Relaxed crystal structures

HfTaNi2Al2 (Cmc21), relaxed in r2SCAN:
{"group": "Cmc2_1", "cell": {"a": 4.972, "b": 8.616, "c": 8.112}, "sites": [["Hf", "4a", 0, 0.3348, 0.064], ["Ta", "4a", 0, 0.3369, 0.4357], ["Al", "4a", 0, -0.0016, -0.004], ["Al", "4a", 0, 0.8165, 0.2485], ["Ni", "8b", 0.2522, 0.0788, 0.2473]]}

ScTaNi2Al2 (Cmc21), relaxed in r2SCAN:
{"group": "Cmc2_1", "cell": {"a": 4.983, "b": 8.587, "c": 8.135}, "sites": [["Sc", "4a", 0, 0.3284, 0.064], ["Ta", "4a", 0, 0.3461, 0.4337], ["Al", "4a", 0, -0.0062, -0.0055], ["Al", "4a", 0, 0.8141, 0.2476], ["Ni", "8b", 0.2547, 0.0738, 0.2471]]}

ScTaNi2Al2 (C2/m), relaxed in r2SCAN:
{"group": "C2/m", "cell": {"a": 8.541, "b": 4.984, "c": 8.208, "beta": 90.1}, "sites": [["Sc", "4i", 0.3372, 0, 0.0737], ["Ta", "4i", 0.3374, 0, 0.4448], ["Al", "2a", 0, 0, 0], ["Al", "2c", 0, 0, 0.5], ["Al", "4i", 0.8166, 0, 0.2563], ["Ni", "8j", 0.0773, 0.2513, 0.254]]}

HfTa5Ni6Al6 (Cm), relaxed in r2SCAN:
{"group": "Cm", "cell": {"a": 8.489, "b": 4.898, "c": 12.163, "beta": 91.85}, "sites": [["Hf", "2a", 0.3351, 0, 0.0438], ["Ta", "2a", 0.6661, 0, 0.9532], ["Ta", "2a", -0.0001, 0, 0.3757], ["Ta", "2a", 0.3318, 0, 0.2976], ["Ta", "2a", 0.6665, 0, 0.7078], ["Ta", "2a", 0.0002, 0, 0.624], ["Al", "2a", 0.0001, 0, -0.0005], ["Al", "2a", 0.8336, 0, 0.1691], ["Al", "2a", 0.6651, 0, 0.3341], ["Al", "2a", 0.5014, 0, 0.5014], ["Al", "2a", 0.3337, 0, 0.6667], ["Al", "2a", 0.1641, 0, 0.8308], ["Ni", "4b", 0.0841, 0.2493, 0.168], ["Ni", "4b", 0.7507, 0.2502, 0.5003], ["Ni", "4b", 0.4151, 0.2509, 0.8328]]}

HfTa5Ni6Al6 (Cm), relaxed in r2SCAN:
{"group": "Cm", "cell": {"a": 8.423, "b": 5.016, "c": 11.96, "beta": 90.46}, "sites": [["Hf", "2a", 0.3317, 0, 0.0405], ["Ta", "2a", 0.6688, 0, 0.9549], ["Ta", "2a", -0.0007, 0, 0.3766], ["Ta", "2a", 0.3331, 0, 0.2964], ["Ta", "2a", 0.6681, 0, 0.7082], ["Ta", "2a", -0.0008, 0, 0.6235], ["Ni", "2a", 0.0002, 0, -0.0006], ["Ni", "2a", 0.8322, 0, 0.1687], ["Ni", "2a", 0.6673, 0, 0.3351], ["Ni", "2a", 0.4986, 0, 0.4998], ["Ni", "2a", 0.3335, 0, 0.6657], ["Ni", "2a", 0.1693, 0, 0.832], ["Al", "4b", 0.0821, 0.2496, 0.1701], ["Al", "4b", 0.7486, 0.2497, 0.5012], ["Al", "4b", 0.4202, 0.2512, 0.8297]]}

HfTa3Ni3Al5 (Cm), relaxed in r2SCAN:
{"group": "Cm", "cell": {"a": 8.54, "b": 5.03, "c": 8.133, "beta": 90.04}, "sites": [["Hf", "2a", 0.333, 0, 0.062], ["Ta", "2a", 0.3323, 0, 0.4418], ["Ta", "2a", 0.6597, 0, 0.568], ["Ta", "2a", 0.6596, 0, 0.926], ["Al", "2a", -0.015, 0, 0.9921], ["Al", "2a", -0.0178, 0, 0.5083], ["Ni", "2a", 0.8351, 0, 0.2511], ["Al", "4b", 0.0901, 0.2576, 0.2545], ["Al", "2a", 0.1756, 0, 0.7469], ["Ni", "4b", 0.9144, 0.2553, 0.7502]]}

HfTa3Ni3Al5 (Cm), relaxed in PBEsol:
{"group": "Cm", "cell": {"a": 8.52, "b": 4.992, "c": 8.112, "beta": 90.06}, "sites": [["Hf", "2a", 0.333, 0, 0.062], ["Ta", "2a", 0.3324, 0, 0.4438], ["Ta", "2a", 0.6605, 0, 0.5661], ["Ta", "2a", 0.6615, 0, 0.9269], ["Al", "2a", -0.014, 0, 0.9933], ["Al", "2a", -0.0178, 0, 0.5088], ["Ni", "2a", 0.8352, 0, 0.252], ["Al", "4b", 0.0904, 0.2578, 0.2544], ["Al", "2a", 0.1752, 0, 0.7473], ["Ni", "4b", 0.9137, 0.2549, 0.7515]]}

HfTa3Ni3Al5 (Cm), relaxed in r2SCAN:
{"group": "Cm", "cell": {"a": 8.679, "b": 5.062, "c": 7.951, "beta": 90.22}, "sites": [["Hf", "2a", 0.333, 0, 0.06], ["Ta", "2a", 0.3345, 0, 0.4283], ["Ta", "2a", 0.6704, 0, 0.5556], ["Ta", "2a", 0.6699, 0, 0.9284], ["Ni", "2a", 0.0049, 0, 0.9888], ["Ni", "2a", -0.0004, 0, 0.4948], ["Ni", "2a", 0.8265, 0, 0.242], ["Al", "4b", 0.0816, 0.2507, 0.2478], ["Al", "2a", 0.1699, 0, 0.7363], ["Al", "4b", 0.9188, 0.2516, 0.7388]]}

TaNiAl (Cmcm), relaxed in r2SCAN:
{"group": "Cmcm", "cell": {"a": 4.988, "b": 8.416, "c": 7.911}, "sites": [["Ta", "8f", 0, 0.3298, 0.062], ["Ni", "4a", 0, 0, 0], ["Ni", "4c", 0, 0.8239, 0.25], ["Al", "8g", 0.2511, 0.0786, 0.25]]}
